Relaxed point defects in GeLi3GaSe5 (Cc)

Each is one defect in a periodic cell, named by the atoms that it adds and removes. Nearby atoms may have rearranged, and its site needn't be the most stable one. Unless it was free, the lattice is the bulk crystal's, which may come from another functional.

Ge in place of one Ga atom (Ga5Ge7Li18Se30, charge -1), relaxed in r2SCAN+rVV10:
60
Lattice="-3.842 0 9.7284 6.9937 -10.1787 0.1177 6.9937 10.1787 0.1177" pbc="T T T"
Ge 6.982 -8.024 0.193
Ge 6.959 5.733 0.191
Ge 7.01 -1.344 0.341
Se 4.662 -1.294 0.881
Li 3.898 1.198 0.943
Se 4.659 5.632 0.909
Li 3.78 -5.648 1.042
Se 11.667 2.111 0.978
Li 10.729 -2.176 1.203
Se 1.422 1.215 1.613
Se 8.313 4.544 1.644
Se 8.319 -2.462 1.88
Li 7.623 2.2 2.034
Li 7.588 -4.777 2.124
Li 0.647 -1.066 2.118
Se 5.233 2.362 2.846
Se 5.176 -4.55 2.925
Se 5.193 9.116 2.938
Ga 4.37 -2.229 3.109
Ga 4.423 4.659 3.127
Ga 11.39 1.247 3.262
Se 2.129 -2.236 3.675
Li 1.335 2.532 3.745
Se 9.143 1.431 3.8
Se 2.197 4.811 3.76
Li 8.361 -0.911 3.871
Li 8.347 5.647 3.899
Se 5.845 -1 4.618
Se 5.868 -7.788 4.707
Se 5.872 5.806 4.719
Ge 4.91 1.199 4.91
Ge 4.999 -5.58 5.07
Ge 5.07 8.044 5.078
Se 2.606 1.028 5.304
Se 2.712 -5.608 5.762
Se 9.777 -1.989 5.851
Li 1.896 -1.303 5.928
Li 1.76 5.875 5.909
Li 8.668 2.209 6.082
Se -0.56 -1.121 6.512
Se 6.323 -4.521 6.624
Se 6.17 2.216 6.59
Li 5.653 -2.149 6.896
Li -1.312 1.22 6.868
Li 5.546 4.623 6.969
Ge 2.763 2.198 7.739
Se 3.226 -9.041 7.766
Se 3.145 4.924 7.754
Se 3.289 -2.339 7.874
Ga 2.502 -4.637 7.998
Ga 9.532 -1.194 8.156
Se 0.419 1.989 8.401
Se 0.245 -4.82 8.502
Se 7.269 -1.445 8.614
Li -0.548 -2.473 8.678
Li -0.392 4.296 8.659
Li 6.386 0.859 8.784
Se 3.977 -5.813 9.546
Se 3.998 0.794 9.711
Se 3.985 7.978 9.699

Ge in place of one Ga atom (Ga11Ge13Li36Se60, charge +1), relaxed in r2SCAN+rVV10:
120
Lattice="-13.9874 0 -0.2353 -3.1517 10.1787 -9.846 -3.1517 -10.1787 -9.846" pbc="T T T"
Se -18.975 1.108 -18.283
Li -5.719 -1.232 -17.756
Se -15.136 2.297 -16.984
Se -8.122 -1.087 -16.872
Ga -15.874 -2.166 -16.812
Ga -8.898 1.235 -16.692
Se -18.115 -1.936 -16.256
Se -11.139 1.415 -16.141
Li -18.931 2.473 -16.145
Li -11.909 -0.921 -16.012
Se -14.418 -0.995 -15.219
Se -7.432 -4.376 -15.11
Se -7.437 2.414 -15.122
Ge -15.194 1.23 -14.861
Ge -8.269 4.634 -14.751
Ge -8.276 -2.159 -14.742
Se -17.56 -5.552 -14.211
Se -17.553 1.214 -14.171
Se -10.569 -2.142 -14.078
Se -10.564 4.649 -14.089
Li -11.443 -4.559 -13.865
Li -11.428 2.235 -13.863
Li -4.475 5.627 -13.787
Li -4.482 -1.235 -13.72
Se -13.9 -4.549 -13.293
Se -13.898 2.263 -13.272
Se -6.919 -1.154 -13.164
Se -6.91 5.644 -13.184
Li -14.617 -2.211 -12.984
Li -14.61 4.611 -13.011
Li -7.64 -5.596 -12.873
Li -7.636 1.192 -12.914
Se -17.035 -2.34 -12.14
Se -17.038 4.45 -12.127
Se -10.047 -5.706 -12.017
Se -10.031 1.081 -12.017
Se -10.048 7.868 -12.018
Ga -10.816 -8.028 -11.818
Ga -10.807 -1.244 -11.818
Ga -10.81 5.55 -11.832
Ga -3.824 -4.681 -11.709
Ge -3.772 2.149 -11.727
Se -13.058 -8.22 -11.282
Se -13.056 -1.409 -11.284
Se -13.053 5.349 -11.283
Se -6.063 -4.828 -11.161
Se -5.996 1.992 -11.171
Se -6.071 8.737 -11.164
Li -13.843 -5.893 -11.145
Li -13.815 0.919 -11.134
Li -13.823 7.688 -11.146
Li -6.879 -2.514 -11.028
Li -6.87 4.355 -11.024
Se -16.347 -5.819 -10.366
Se -16.367 0.98 -10.379
Se -16.348 7.725 -10.409
Se -9.358 -9.204 -10.25
Se -9.356 4.368 -10.26
Se -9.363 -2.419 -10.247
Ge -10.185 -4.645 -9.88
Ge -10.186 2.149 -9.887
Ge -10.185 8.933 -9.88
Ge -3.193 -8.042 -9.755
Ge -3.244 -1.301 -9.781
Ge -3.212 5.548 -9.699
Se -12.488 -4.666 -9.225
Se -12.479 2.137 -9.216
Se -12.484 8.917 -9.215
Se -5.493 -8.055 -9.106
Se -5.518 -1.273 -9.115
Se -5.504 5.514 -9.086
Li -13.367 -9.035 -9.01
Li -13.349 -2.247 -9.016
Li -13.353 4.547 -9.002
Li -6.38 -5.643 -8.883
Li -6.338 1.144 -8.852
Li -6.377 7.946 -8.877
Se -15.821 -2.21 -8.453
Se -15.818 4.524 -8.418
Se -8.838 -5.654 -8.31
Se -8.801 1.145 -8.345
Se -8.835 7.916 -8.314
Li -9.561 -8 -8.012
Li -9.562 -1.194 -8.021
Li -9.563 5.575 -8.018
Li -2.562 -4.581 -7.904
Li -2.589 2.199 -7.862
Se -11.968 -1.095 -7.155
Se -11.965 5.693 -7.148
Ga -12.727 -5.533 -6.961
Se -4.974 -4.474 -7.041
Ga -12.72 1.23 -6.958
Se -4.978 2.309 -7.02
Ga -5.757 -2.165 -6.825
Ga -5.754 4.622 -6.806
Se -14.977 -5.382 -6.432
Se -14.971 1.405 -6.443
Se -7.997 -1.97 -6.306
Li -15.767 -0.919 -6.264
Se -7.998 4.804 -6.3
Li -15.756 5.895 -6.263
Li -8.77 -4.306 -6.166
Li -8.766 2.464 -6.169
Se -11.274 -4.37 -5.393
Se -11.27 2.403 -5.391
Se -4.286 -0.989 -5.284
Ge -12.099 -2.148 -5.011
Ge -12.105 4.622 -5.01
Ge -5.12 1.227 -4.883
Se -14.403 -2.161 -4.355
Se -7.414 1.254 -4.235
Li -8.29 -1.158 -4.023
Li -1.298 2.208 -3.917
Se -10.745 -1.144 -3.446
Se -3.755 2.24 -3.332
Li -11.477 1.198 -3.15
Li -4.494 -2.189 -3.039
Se -13.883 1.072 -2.285
Ga -0.686 -1.237 -1.872
Li -3.703 0.896 -1.179

Ga in place of one Ge atom (Ga13Ge11Li36Se60, charge -1), relaxed in r2SCAN+rVV10:
120
Lattice="-13.9874 0 -0.2353 -3.1517 10.1787 -9.846 -3.1517 -10.1787 -9.846" pbc="T T T"
Se -18.918 1.139 -18.251
Li -19.655 -1.154 -17.951
Se -15.08 2.32 -17.004
Se -8.118 -1.074 -16.889
Ga -15.889 -2.164 -16.8
Ga -8.929 1.268 -16.754
Se -18.125 -2.043 -16.238
Li -18.925 2.471 -16.174
Se -11.16 1.394 -16.105
Li -11.927 -0.93 -16.013
Se -14.43 -0.974 -15.237
Se -7.433 -4.365 -15.12
Se -7.456 2.417 -15.14
Ge -15.247 1.256 -14.868
Ge -8.256 -2.131 -14.765
Ge -8.258 4.63 -14.759
Se -17.536 -5.524 -14.201
Se -17.548 1.28 -14.213
Se -10.556 -2.137 -14.092
Se -10.564 4.656 -14.095
Li -11.42 -4.551 -13.889
Li -11.45 2.248 -13.857
Li -4.445 -1.136 -13.763
Li -4.443 5.617 -13.76
Se -13.871 -4.525 -13.331
Se -13.907 2.27 -13.289
Se -6.904 -1.133 -13.185
Se -6.903 5.647 -13.194
Li -14.63 -2.189 -12.998
Li -14.626 4.616 -13.006
Li -7.61 -5.586 -12.881
Li -7.619 1.218 -12.9
Se -17.045 -2.272 -12.152
Se -17.029 4.487 -12.138
Se -10.025 -5.692 -12.033
Se -10.028 1.094 -12.027
Se -10.035 7.876 -12.024
Ga -10.806 -8.017 -11.836
Ga -10.797 -1.232 -11.839
Ga -10.806 5.557 -11.841
Ga -3.762 -4.638 -11.67
Ga -3.798 2.165 -11.713
Se -13.041 -8.195 -11.303
Se -13.043 -1.403 -11.295
Se -13.049 5.387 -11.294
Li -13.89 -5.862 -11.163
Se -6.036 -4.782 -11.192
Se -6.048 1.993 -11.179
Se -6.046 8.727 -11.208
Li -13.844 0.924 -11.145
Li -13.854 7.721 -11.145
Li -6.834 -2.471 -11.034
Li -6.841 4.322 -11.036
Se -16.32 -5.771 -10.373
Se -16.341 1 -10.368
Se -16.356 7.79 -10.371
Se -9.348 -9.199 -10.268
Se -9.347 -2.405 -10.267
Se -9.352 4.381 -10.265
Ge -10.178 -4.631 -9.891
Ge -10.175 2.157 -9.891
Ge -10.184 8.944 -9.882
Ge -3.175 -1.23 -9.777
Ge -3.177 5.576 -9.774
Ga -3.165 -8.037 -9.743
Se -12.477 -4.645 -9.241
Se -12.472 2.148 -9.232
Se -12.477 8.931 -9.214
Se -5.515 -8.048 -9.121
Se -5.476 -1.246 -9.108
Se -5.479 5.531 -9.107
Li -13.382 -9 -9.004
Li -13.361 -2.232 -9.018
Li -13.354 4.563 -9.017
Li -6.349 -5.669 -8.931
Li -6.351 1.166 -8.903
Li -6.339 7.957 -8.912
Se -15.813 4.54 -8.456
Se -15.817 -2.215 -8.422
Se -8.817 -5.632 -8.33
Se -8.811 1.148 -8.331
Se -8.805 7.93 -8.336
Li -9.52 -7.99 -8.016
Li -9.553 -1.195 -8.028
Li -9.547 5.593 -8.025
Li -2.541 -4.586 -7.937
Li -2.56 2.207 -7.905
Se -11.959 -1.074 -7.164
Se -11.95 5.7 -7.166
Se -4.969 -4.476 -7.051
Ga -12.734 -5.545 -6.976
Ga -12.72 1.25 -6.964
Se -4.963 2.316 -7.046
Ga -5.731 -2.161 -6.855
Ga -5.723 4.64 -6.85
Se -14.972 -5.361 -6.428
Se -14.967 1.434 -6.447
Se -7.978 -1.971 -6.321
Li -15.749 -0.899 -6.262
Se -7.971 4.809 -6.321
Li -15.761 5.825 -6.272
Li -8.765 -4.303 -6.175
Li -8.764 2.482 -6.173
Se -11.268 -4.373 -5.411
Se -11.259 2.414 -5.398
Se -4.28 -0.976 -5.288
Ge -12.107 -2.156 -5.029
Ge -12.102 4.636 -5.023
Ge -5.104 1.247 -4.906
Se -14.394 -2.173 -4.37
Se -7.405 1.259 -4.257
Li -8.272 -1.157 -4.041
Li -1.259 2.216 -3.903
Se -10.726 -1.15 -3.482
Se -3.742 2.241 -3.345
Li -11.503 1.187 -3.152
Li -4.481 -2.191 -3.053
Se -13.878 1.092 -2.327
Ga -0.645 -1.172 -1.896
Li -3.649 0.899 -1.159
